Relaxed structures: P63/mmc NiSb(10-11) on P63/mmc Sr(0001)

4 cells of NiSb(10-11) on 6 of Sr(0001), with [01-1-1] along [11-20]; the film is strained by +1.1% and −2.1% in the plane and +0.7% along its normal. The learned potential PET-MAD placed the film on the substrate, for up to three pairs of terminations. DFT then relaxed up to 6 Å on each side of the interface, with the rest of the substrate held and the rest of the film rigid, and the same atoms of each slab alone.

The interface (40 Ni, 40 Sb and 24 Sr atoms), relaxed in r2SCAN+rVV10:
104
Lattice="-8.5509 0 0 2.1377 -11.1079 0 0 0 38.4" pbc="T T F"
Sr -6.404 -8.637 6.61
Sr -2.129 -8.637 6.61
Sr -4.266 -4.934 6.61
Sr 0.009 -4.934 6.61
Sr -6.404 -1.231 6.61
Sr -2.129 -1.231 6.61
Sr -4.267 -9.865 10.059
Sr 0.008 -9.865 10.059
Sr -6.405 -6.162 10.059
Sr -2.13 -6.162 10.059
Sr -4.267 -2.46 10.059
Sr 0.008 -2.46 10.059
Sr -6.456 -8.633 13.549
Sr -2.16 -8.657 13.618
Sr 0.034 -4.962 13.554
Sr -4.212 -4.904 13.568
Sr -6.432 -1.238 13.558
Sr -2.119 -1.244 13.556
Sr -6.211 -5.909 17.107
Sr 0.022 -10.085 17.227
Sr -4.615 -9.802 17.206
Sr -0.032 -2.545 17.164
Sr -1.849 -6.311 17.316
Sr -4.425 -2.17 17.297
Ni -2.548 -10.357 19.024
Ni 0.392 -4.809 19
Ni -5.357 -7.612 19.121
Ni -2.222 -1.822 19.067
Sb -0.357 -0.362 19.707
Sb -6.377 -3.281 19.781
Sb -1 -8.672 19.928
Sb -3.737 -5.982 19.924
Ni -6.445 -0.768 20.093
Ni 1.552 -9.047 20.197
Ni -3.852 -3.491 20.197
Ni -1.188 -6.214 20.295
Sb -1.317 -3.692 20.347
Sb -7.157 -6.529 20.424
Sb -4.347 -9.351 20.478
Sb -3.955 -0.987 20.53
Ni -0.045 -10.504 21.532
Ni -8.1 -2.154 21.488
Ni -2.719 -7.698 21.642
Ni -5.435 -4.924 21.591
Sb -6.393 -0.636 22.75
Sb 1.654 -8.941 22.766
Sb -1.021 -6.133 22.829
Sb -3.707 -3.389 22.791
Ni -4.289 -9.186 23.038
Ni -6.986 -6.381 23.034
Ni -1.109 -3.582 23.006
Ni -3.759 -0.821 23.056
Sb -7.09 -3.816 23.231
Sb -1.17 -1.045 23.226
Sb -1.701 -9.394 23.264
Sb -4.414 -6.616 23.263
Ni -5.899 -10.608 24.441
Ni -0.021 -7.831 24.441
Ni -2.693 -5.054 24.441
Ni -5.365 -2.277 24.441
Sb -4.184 -9.046 25.614
Sb -6.856 -6.269 25.614
Sb -0.977 -3.492 25.614
Sb -3.649 -0.715 25.614
Ni -1.596 -9.276 25.862
Ni -4.269 -6.499 25.862
Ni -6.941 -3.722 25.862
Ni -1.062 -0.945 25.862
Sb 0.991 -9.506 26.111
Sb -1.681 -6.729 26.111
Sb -4.353 -3.952 26.111
Sb -7.025 -1.175 26.111
Ni -3.171 -10.724 27.256
Ni -5.844 -7.947 27.256
Ni 0.035 -5.17 27.256
Ni -2.637 -2.393 27.256
Sb -1.462 -9.175 28.481
Sb -4.134 -6.399 28.481
Sb -6.806 -3.622 28.481
Sb -0.927 -0.845 28.481
Ni 1.14 -9.395 28.703
Ni -1.532 -6.618 28.703
Ni -4.204 -3.841 28.703
Ni -6.877 -1.063 28.703
Sb -4.839 -9.634 28.893
Sb 1.04 -6.857 28.893
Sb -1.632 -4.08 28.893
Sb -4.304 -1.303 28.893
Ni -0.44 -10.843 30.114
Ni -3.112 -8.066 30.114
Ni -5.784 -5.289 30.114
Ni 0.095 -2.512 30.114
Ni -4.722 -9.585 31.33
Sb 1.32 -9.314 31.333
Ni 1.157 -6.808 31.33
Sb -1.352 -6.537 31.333
Ni -1.515 -4.031 31.33
Sb -4.024 -3.76 31.333
Ni -4.187 -1.254 31.33
Sb -6.696 -0.983 31.333
Sb -2.194 -9.831 31.822
Sb -4.866 -7.054 31.822
Sb -7.538 -4.277 31.822
Sb -1.66 -1.5 31.822

The strained slab of P63/mmc NiSb(10-11) alone (40 Ni and 40 Sb atoms), relaxed in r2SCAN+rVV10:
80
Lattice="-8.5509 0 0 2.1377 -11.1079 0 0 0 25.92" pbc="T T F"
Ni -2.725 -10.258 6.583
Ni -5.397 -7.481 6.583
Ni 0.481 -4.704 6.583
Ni -2.191 -1.927 6.583
Sb -0.964 -8.726 7.278
Sb -3.636 -5.949 7.278
Sb -6.308 -3.172 7.278
Sb -0.429 -0.395 7.278
Ni 1.533 -9.019 7.801
Ni -1.139 -6.242 7.801
Ni -3.811 -3.465 7.801
Ni -6.483 -0.688 7.801
Sb -4.464 -9.255 7.914
Sb -7.136 -6.478 7.914
Sb -1.257 -3.701 7.914
Sb -3.929 -0.924 7.914
Ni -0.049 -10.473 9.075
Ni -2.721 -7.696 9.075
Ni -5.393 -4.919 9.075
Ni -8.065 -2.142 9.075
Sb 1.652 -8.945 10.307
Sb -1.02 -6.168 10.307
Sb -3.692 -3.391 10.307
Sb -6.364 -0.614 10.307
Ni -4.3 -9.161 10.507
Ni -6.973 -6.384 10.507
Ni -1.094 -3.607 10.507
Ni -3.766 -0.83 10.507
Sb -1.714 -9.379 10.713
Sb -4.386 -6.602 10.713
Sb -7.058 -3.825 10.713
Sb -1.18 -1.048 10.713
Ni -5.886 -10.611 11.929
Ni -0.007 -7.834 11.929
Ni -2.679 -5.057 11.929
Ni -5.351 -2.28 11.929
Sb -4.17 -9.049 13.102
Sb -6.842 -6.272 13.102
Sb -0.963 -3.495 13.102
Sb -3.636 -0.718 13.102
Ni -1.583 -9.279 13.35
Ni -4.255 -6.502 13.35
Ni -6.927 -3.725 13.35
Ni -1.048 -0.948 13.35
Sb 1.005 -9.509 13.599
Sb -1.667 -6.732 13.599
Sb -4.339 -3.955 13.599
Sb -7.011 -1.178 13.599
Ni -3.158 -10.727 14.743
Ni -5.83 -7.95 14.743
Ni 0.049 -5.173 14.743
Ni -2.623 -2.396 14.743
Sb -1.448 -9.178 15.969
Sb -4.12 -6.402 15.969
Sb -6.792 -3.625 15.969
Sb -0.913 -0.848 15.969
Ni 1.153 -9.398 16.191
Ni -1.519 -6.62 16.191
Ni -4.191 -3.844 16.191
Ni -6.863 -1.067 16.191
Sb -4.825 -9.637 16.381
Sb 1.054 -6.86 16.381
Sb -1.619 -4.083 16.381
Sb -4.291 -1.306 16.381
Ni -0.426 -10.846 17.602
Ni -3.098 -8.069 17.602
Ni -5.771 -5.292 17.602
Ni 0.108 -2.515 17.602
Ni -4.708 -9.588 18.818
Sb 1.334 -9.317 18.821
Ni 1.171 -6.811 18.818
Sb -1.338 -6.54 18.821
Ni -1.501 -4.034 18.818
Sb -4.01 -3.763 18.821
Ni -4.173 -1.257 18.818
Sb -6.682 -0.986 18.821
Sb -2.18 -9.834 19.31
Sb -4.853 -7.057 19.31
Sb -7.525 -4.28 19.31
Sb -1.646 -1.503 19.31

The interface (40 Ni, 40 Sb and 24 Sr atoms), relaxed in r2SCAN+rVV10:
104
Lattice="-8.5509 0 0 2.1377 -11.1079 0 0 0 40.32" pbc="T T F"
Sr -6.404 -8.637 7.377
Sr -2.129 -8.637 7.377
Sr -4.266 -4.934 7.377
Sr 0.009 -4.934 7.377
Sr -6.404 -1.231 7.377
Sr -2.129 -1.231 7.377
Sr -4.267 -9.865 10.825
Sr 0.008 -9.865 10.825
Sr -6.405 -6.162 10.825
Sr -2.13 -6.162 10.825
Sr -4.267 -2.46 10.825
Sr 0.008 -2.46 10.825
Sr -2.129 -8.71 14.281
Sr -4.319 -4.986 14.277
Sr -6.419 -1.326 14.296
Sr -2.12 -1.222 14.297
Sr -6.374 -8.645 14.407
Sr -0.079 -4.964 14.372
Sr -4.034 -2.618 17.787
Sr -4.181 -10.222 17.868
Sr -0.029 -9.838 17.934
Sr -2.433 -6.465 17.87
Sr -0.141 -2.395 17.98
Sr -6.651 -5.898 18.06
Sb -6.149 -9.806 20.338
Sb -0.165 -7.108 20.342
Sb -2.774 -4.285 20.309
Sb -5.656 -1.496 20.256
Sb -2.089 -0.99 20.519
Sb -2.527 -9.294 20.601
Ni -5.335 -4.024 20.614
Ni -8.119 -1.219 20.731
Ni -2.64 -6.809 20.829
Sb -5.116 -6.551 20.803
Sb 0.696 -3.785 20.752
Ni -0.052 -9.602 20.878
Ni -4.271 -10.785 21.916
Ni -3.734 -2.462 21.898
Ni -6.932 -8.023 22.016
Ni -1.044 -5.258 22.013
Sb -5.427 -4.04 23.14
Sb -8.115 -1.256 23.198
Sb -0.085 -9.582 23.302
Ni -2.671 -9.355 23.345
Sb -2.752 -6.808 23.279
Ni -2.158 -1.018 23.339
Ni -5.339 -6.58 23.411
Ni 0.539 -3.801 23.388
Sb -5.257 -9.145 23.632
Sb -2.073 -3.554 23.614
Sb -4.747 -0.803 23.585
Sb 0.614 -6.351 23.656
Ni -6.436 -2.357 24.828
Ni 1.576 -10.715 24.864
Ni -1.106 -7.928 24.888
Ni -3.775 -5.116 24.853
Sb -2.813 -9.471 25.998
Sb -5.486 -6.694 25.998
Sb 0.393 -3.917 25.998
Sb -2.279 -1.14 25.998
Ni -5.401 -9.241 26.247
Ni 0.478 -6.464 26.247
Ni -2.194 -3.687 26.247
Ni -4.866 -0.91 26.247
Sb 0.563 -9.011 26.496
Sb -2.11 -6.234 26.496
Sb -4.782 -3.457 26.496
Sb -7.454 -0.68 26.496
Ni -1.153 -10.573 27.668
Ni -3.826 -7.796 27.668
Ni -6.498 -5.019 27.668
Ni -0.619 -2.242 27.668
Sb -5.535 -9.34 28.856
Sb 0.344 -6.563 28.856
Sb -2.329 -3.786 28.856
Sb -5.001 -1.009 28.856
Ni 0.43 -9.112 29.078
Ni -2.242 -6.335 29.078
Ni -4.914 -3.558 29.078
Ni -7.586 -0.781 29.078
Sb -2.169 -8.895 29.284
Sb -4.841 -6.118 29.284
Sb -7.514 -3.341 29.284
Sb -1.635 -0.564 29.284
Ni -3.878 -10.44 30.504
Ni -6.55 -7.663 30.504
Ni -0.671 -4.886 30.504
Ni -3.343 -2.109 30.504
Sb 0.243 -9.23 31.661
Sb -2.429 -6.453 31.661
Sb -5.101 -3.676 31.661
Sb -7.774 -0.899 31.661
Ni -2.307 -8.985 31.798
Ni -4.979 -6.208 31.798
Ni -7.652 -3.431 31.798
Ni -1.773 -0.654 31.798
Sb -4.791 -8.68 32.287
Sb 1.087 -5.903 32.287
Sb -1.585 -3.126 32.287
Sb -4.257 -0.349 32.287
Ni -6.535 -10.204 32.988
Ni -0.657 -7.427 32.988
Ni -3.329 -4.65 32.988
Ni -6.001 -1.873 32.988

The strained slab of P63/mmc NiSb(10-11) alone (40 Ni and 40 Sb atoms), relaxed in r2SCAN+rVV10:
80
Lattice="-8.5509 0 0 2.1377 -11.1079 0 0 0 25.92" pbc="T T F"
Sb -6.07 -9.839 6.617
Sb -0.19 -7.061 6.616
Sb -2.862 -4.284 6.616
Sb -5.534 -1.508 6.617
Ni -0.032 -9.589 7.104
Sb -2.542 -9.318 7.079
Ni -2.703 -6.812 7.104
Sb -5.214 -6.543 7.078
Ni -5.376 -4.035 7.103
Sb 0.664 -3.766 7.077
Ni -8.048 -1.258 7.104
Sb -2.008 -0.989 7.077
Ni -4.273 -10.823 8.279
Ni -6.945 -8.046 8.28
Ni -1.065 -5.269 8.279
Ni -3.738 -2.493 8.281
Sb -0.106 -9.601 9.535
Sb -2.778 -6.824 9.534
Sb -5.451 -4.048 9.534
Sb -8.123 -1.27 9.534
Ni -2.685 -9.366 9.726
Ni -5.357 -6.589 9.725
Ni 0.522 -3.812 9.725
Ni -2.15 -1.034 9.725
Sb -5.286 -9.151 9.922
Sb 0.593 -6.374 9.922
Sb -2.079 -3.597 9.922
Sb -4.751 -0.82 9.922
Ni 1.57 -10.691 11.182
Ni -1.103 -7.914 11.183
Ni -3.775 -5.137 11.183
Ni -6.447 -2.36 11.183
Sb -2.828 -9.483 12.322
Sb -5.5 -6.706 12.322
Sb 0.379 -3.929 12.322
Sb -2.293 -1.152 12.322
Ni -5.415 -9.253 12.57
Ni 0.464 -6.476 12.57
Ni -2.209 -3.699 12.57
Ni -4.881 -0.922 12.57
Sb 0.548 -9.024 12.819
Sb -2.124 -6.247 12.819
Sb -4.796 -3.47 12.819
Sb -7.468 -0.693 12.819
Ni -1.168 -10.586 13.992
Ni -3.84 -7.809 13.992
Ni -6.512 -5.032 13.992
Ni -0.633 -2.255 13.992
Sb -5.55 -9.353 15.18
Sb 0.329 -6.576 15.18
Sb -2.343 -3.799 15.18
Sb -5.015 -1.022 15.18
Ni 0.416 -9.124 15.402
Ni -2.256 -6.347 15.402
Ni -4.928 -3.57 15.402
Ni -7.601 -0.793 15.402
Sb -2.184 -8.907 15.608
Sb -4.856 -6.13 15.608
Sb -7.528 -3.353 15.608
Sb -1.649 -0.576 15.608
Ni -3.892 -10.452 16.828
Ni -6.564 -7.675 16.828
Ni -0.686 -4.898 16.828
Ni -3.358 -2.121 16.828
Sb 0.228 -9.243 17.985
Sb -2.444 -6.466 17.985
Sb -5.116 -3.689 17.985
Sb -7.788 -0.912 17.985
Ni -2.322 -8.998 18.122
Ni -4.994 -6.221 18.122
Ni -7.666 -3.444 18.122
Ni -1.787 -0.667 18.122
Sb -4.806 -8.693 18.61
Sb 1.073 -5.916 18.61
Sb -1.599 -3.139 18.61
Sb -4.271 -0.362 18.61
Ni -6.55 -10.217 19.311
Ni -0.671 -7.44 19.311
Ni -3.343 -4.663 19.311
Ni -6.015 -1.886 19.311
